Relaxed structures from a DFT study of the reaction N-MoF5* + NH3 + NH3 → N-MoF4(NH2)* + NH3·HF (co-reactant's ligand exchange; following N-H* + MoF6 → N-MoF5* + HF; the grafted Mo is bonded to one N of the surface; one surface proton has also moved) on β-Si3N4(0001) with 6.0 NH2 and 6.0 NH per nm²

They can include metastable forms and reference structures, such as a clean host or a free molecule. Learned potentials proposed many of the starting structures, and made any amorphous part.

A molecule (FH4N), relaxed in r2SCAN+rVV10:
6
FH4N
F -1.07 0.107 -1.776
H -0.573 0.056 -0.947
N 0.266 -0.027 0.443
H 0.343 0.881 0.884
H -0.173 -0.649 1.11
H 1.207 -0.367 0.287
